Relaxed surfaces of BaReO3 (Pm-3m)

Miller indices refer to the conventional cell with roughly a = 4.0 Å. A slab's termination, or an adsorbate's site, needn't be the most stable one. Unless it was free, the lattice is the bulk crystal's, which may come from another functional.

A (110) slab (8 Ba, 24 O and 8 Re atoms), relaxed in r2SCAN:
40
Lattice="5.7158 0 0 0 8.0833 0 0 0 27.2316" pbc="T T F"
O 1.869 0 7.932
O 1.869 4.042 7.932
Re 3.244 0 9.03
Re 3.244 4.042 9.03
Ba 0.377 2.021 9.096
O 3.269 2.021 9.099
Ba 0.377 6.062 9.096
O 3.269 6.063 9.099
O 4.238 0 10.588
O 4.238 4.042 10.588
O 1.136 0 10.897
O 1.136 4.042 10.897
Ba 2.572 2.021 12.113
Ba 2.572 6.063 12.113
Re 5.44 0 12.213
O 5.414 2.021 12.209
Re 5.44 4.042 12.213
O 5.414 6.063 12.209
O 3.888 0 13.554
O 3.888 4.042 13.554
O 1.03 0 13.677
O 1.03 4.042 13.677
Re 2.582 0 15.019
O 2.556 2.021 15.023
Re 2.582 4.042 15.019
O 2.556 6.063 15.023
Ba 5.43 2.021 15.119
Ba 5.43 6.063 15.119
O 3.994 0 16.335
O 3.994 4.042 16.335
O 1.38 0 16.643
O 1.38 4.042 16.643
O 0.411 2.021 18.133
Ba 3.234 2.021 18.135
O 0.411 6.062 18.133
Ba 3.234 6.063 18.135
Re 0.386 0 18.202
Re 0.386 4.042 18.201
O 4.727 0 19.3
O 4.727 4.042 19.3

A (110) slab (8 Ba, 24 O and 8 Re atoms), relaxed in r2SCAN with the first 20 atoms held:
40
Lattice="5.7158 0 0 0 8.0833 0 0 0 25.8026" pbc="T T F"
O 1.429 0 10.758
O 4.287 0 10.758
O 1.429 4.042 10.758
O 4.287 4.042 10.758
Re 2.858 0 12.187
Ba 0 2.021 12.187
O 2.858 2.021 12.187
Re 2.858 4.042 12.187
Ba 0 6.063 12.187
O 2.858 6.063 12.187
O 1.429 0 13.616
O 4.287 0 13.616
O 1.429 4.042 13.616
O 4.287 4.042 13.616
Re 0 0 15.045
O 0 2.021 15.045
Ba 2.858 2.021 15.045
Re 0 4.042 15.045
O 0 6.063 15.045
Ba 2.858 6.063 15.045
O 1.385 0 8.137
O 4.33 0 8.137
O 1.385 4.042 8.137
O 4.331 4.042 8.137
Ba 2.858 2.021 9.064
Ba 2.858 6.062 9.064
Re 0 0 9.238
Re 0 4.042 9.238
O 0 2.021 9.38
O 0 6.063 9.38
O 1.166 0 16.721
O 4.549 0 16.721
O 1.166 4.042 16.721
O 4.549 4.042 16.721
Re 2.858 0 17.56
Re 2.858 4.042 17.56
O 2.858 2.021 17.654
O 2.858 6.063 17.654
Ba 0 2.021 18.024
Ba 0 6.063 18.024

A (210) slab (12 Ba, 36 O and 12 Re atoms), relaxed in r2SCAN:
60
Lattice="8.0833 0 0 -4.0417 9.0375 0 0 0 26.6449" pbc="T T F"
O 4.062 7.881 7.626
Ba 6.162 2.863 8.006
O 4.214 4.629 8.842
Re 8.012 0.022 8.905
O 6.078 0.186 8.942
O -0.136 4.579 8.868
O 2.053 0.002 9.026
Re 3.93 0.204 9.199
Ba 2.031 6.075 9.227
O 4.073 2.052 9.358
Ba -2.076 6.312 9.647
O 0.014 1.828 9.754
O 0.15 7.76 10.34
Re 4.026 3.687 10.534
Re 0.036 3.642 10.582
O 6.067 3.573 10.62
O 2.032 3.71 10.579
O 4.015 8.291 10.715
O -0.012 5.373 11.541
O 4.049 5.459 11.491
Ba 1.948 1 11.637
Ba 6.094 0.956 11.628
O -2.012 7.236 12.315
Re 0.026 7.17 12.338
O 3.999 2.709 12.42
O 2.033 7.203 12.41
Re 4.035 7.231 12.432
O 0.031 2.678 12.471
O 4.051 0.007 13.203
Ba 2.035 4.533 13.326
Ba 6.048 4.505 13.319
O 4.032 9.031 13.442
Re 4.049 1.807 14.213
O 6.05 1.834 14.235
O 4.084 6.329 14.225
O -0.031 6.36 14.174
O 2.012 1.802 14.33
Re -0.026 1.867 14.306
Ba -1.948 8.037 15.008
Ba 1.99 8.082 15.017
O 0.012 3.665 15.104
O 4.034 3.578 15.154
O 4.068 0.746 15.93
O 2.016 5.464 16.025
O -2.032 5.327 16.066
Re -0.036 5.395 16.063
Re 4.057 5.35 16.111
O -0.15 1.278 16.305
O -0.014 7.209 16.891
Ba 2.076 2.726 16.998
O 4.01 6.986 17.287
Ba 6.053 2.962 17.418
Re -3.93 8.833 17.446
O -2.053 9.035 17.619
O 2.005 8.852 17.703
Re 0.071 9.015 17.74
O 3.869 4.409 17.803
O 0.136 4.458 17.777
Ba 1.922 6.175 18.639
O 4.022 1.156 19.019

A (310) slab (18 Ba, 54 O and 18 Re atoms), relaxed in r2SCAN:
90
Lattice="8.0833 0 0 0 12.7809 0 0 0 27.3028" pbc="T T F"
O 7.661 10.562 6.913
O 4.063 2.472 7.354
Ba 2.038 5.289 7.977
Re 8.026 11.707 8.143
O 0.069 0.714 8.457
O 0.229 7.143 8.599
O 3.956 7.104 8.601
Ba 6.099 8.68 8.94
Re 4.164 2.728 9.04
Re 0.047 2.675 9.126
O 2.087 2.722 9.147
O 6.094 2.627 9.17
Ba 2.156 8.964 9.197
O 0.087 4.524 9.78
O 0.051 10.903 9.809
O 4.097 10.851 9.847
O 4.073 4.483 9.902
Re 0.047 6.424 10.413
Re 4.12 6.41 10.428
O 6.124 6.462 10.43
Ba 2.189 0.097 10.459
Ba 5.99 0.053 10.487
O 2.085 6.383 10.484
O 4.087 1.988 11.04
O 0.056 1.869 11.107
O 0.06 8.338 11.069
O 4.103 8.306 11.09
Ba 2.066 3.855 11.748
Ba 6.142 3.883 11.714
Re 0.047 10.23 11.736
O 2.071 10.228 11.716
Re 4.114 10.229 11.707
O 6.13 10.228 11.723
O 0.056 12.149 12.336
O 4.095 12.163 12.34
O 0.028 5.756 12.389
O 4.131 5.754 12.412
Re 0.052 1.27 13
O 2.077 1.27 12.991
Re 4.101 1.297 13.006
O 6.118 1.286 12.975
Ba 2.097 7.659 13.011
Ba 6.104 7.668 12.998
O 0.054 3.195 13.652
O 4.102 3.195 13.652
O 0.06 9.586 13.652
O 4.104 9.586 13.652
Re 0.052 5.121 14.304
O 2.077 5.12 14.313
Re 4.101 5.094 14.298
O 6.118 5.105 14.328
Ba 2.097 11.512 14.293
Ba 6.104 11.503 14.306
O 0.028 0.635 14.914
O 4.131 0.637 14.892
O 0.056 7.023 14.967
O 4.095 7.008 14.963
Ba 2.066 2.536 15.556
Ba 6.142 2.508 15.59
Re 0.047 8.941 15.568
O 2.071 8.943 15.588
Re 4.114 8.942 15.597
O 6.13 8.944 15.581
O 0.056 4.522 16.196
O 0.06 10.834 16.235
O 4.103 10.866 16.214
O 4.087 4.403 16.263
O 2.085 0.008 16.819
Ba 2.189 6.294 16.845
Ba 5.99 6.337 16.816
Re 0.046 12.748 16.891
O 6.124 12.71 16.874
Re 4.12 12.761 16.876
O 4.073 1.907 17.402
O 0.087 1.867 17.523
O 0.052 8.269 17.494
O 4.097 8.32 17.457
O 6.094 3.764 18.134
Ba 2.156 10.208 18.106
Re 0.047 3.716 18.178
O 2.087 3.669 18.156
Re 4.164 3.662 18.264
Ba 6.099 10.491 18.364
O 0.229 12.028 18.705
O 3.956 12.068 18.703
O 0.069 5.676 18.847
Re 8.026 7.465 19.161
Ba 2.038 1.102 19.327
O 4.063 3.919 19.949
O 7.657 8.609 20.391

A (211) slab (14 Ba, 42 O and 14 Re atoms), relaxed in r2SCAN:
70
Lattice="5.7158 0 0 0 14.0008 0 0 0 27.35" pbc="T T F"
O 1.844 1.359 7.899
O 1.844 8.36 7.899
Ba 2.849 5.908 8.511
Ba 2.849 12.908 8.511
O 5.443 5.973 8.864
O 5.442 12.974 8.865
Re 2.611 2.437 9.037
Re 2.61 9.438 9.038
O 1.39 3.862 9.156
O 1.39 10.862 9.155
O 4.092 3.562 9.696
O 4.092 10.562 9.696
O 3.154 1.015 10.238
O 3.154 8.015 10.238
Re 5.657 4.739 10.303
Re 5.657 11.74 10.303
Ba 5.708 1.16 10.356
Ba 5.707 8.16 10.356
O 1.459 5.85 11.09
O 1.459 12.85 11.09
O 4.298 5.763 11.342
O 4.298 12.763 11.342
O 0.066 3.48 12.012
Re 2.876 6.978 11.989
O 0.066 10.481 12.012
Re 2.876 13.978 11.989
Ba 2.857 3.554 12.164
Ba 2.857 10.554 12.164
O 1.437 1.181 12.777
O 4.296 1.167 12.836
O 1.437 8.181 12.777
O 4.296 8.168 12.837
Re 0.025 2.333 13.675
Ba 0.015 5.834 13.675
O 2.769 5.834 13.675
Re 0.025 9.334 13.675
Ba 0.015 12.834 13.675
O 2.769 12.834 13.675
O 4.296 3.5 14.514
O 4.296 10.5 14.513
O 1.437 3.486 14.573
O 1.437 10.487 14.573
Ba 2.857 1.113 15.186
Ba 2.857 8.114 15.186
O 0.066 1.186 15.338
O 0.066 8.187 15.338
Re 2.876 4.69 15.361
Re 2.876 11.69 15.361
O 4.298 5.905 16.008
O 4.298 12.905 16.008
O 1.459 5.818 16.26
O 1.459 12.818 16.26
Ba 5.708 3.507 16.994
Re 5.657 6.928 17.047
Ba 5.707 10.507 16.994
Re 5.657 13.929 17.047
O 3.154 3.652 17.112
O 3.154 10.652 17.112
O 4.092 1.105 17.654
O 4.092 8.105 17.654
O 1.39 0.805 18.194
O 1.39 7.806 18.195
Re 2.611 2.23 18.313
Re 2.61 9.23 18.312
O 5.442 5.694 18.485
O 5.443 12.694 18.486
Ba 2.849 5.759 18.839
Ba 2.849 12.76 18.839
O 1.844 3.308 19.451
O 1.844 10.308 19.451
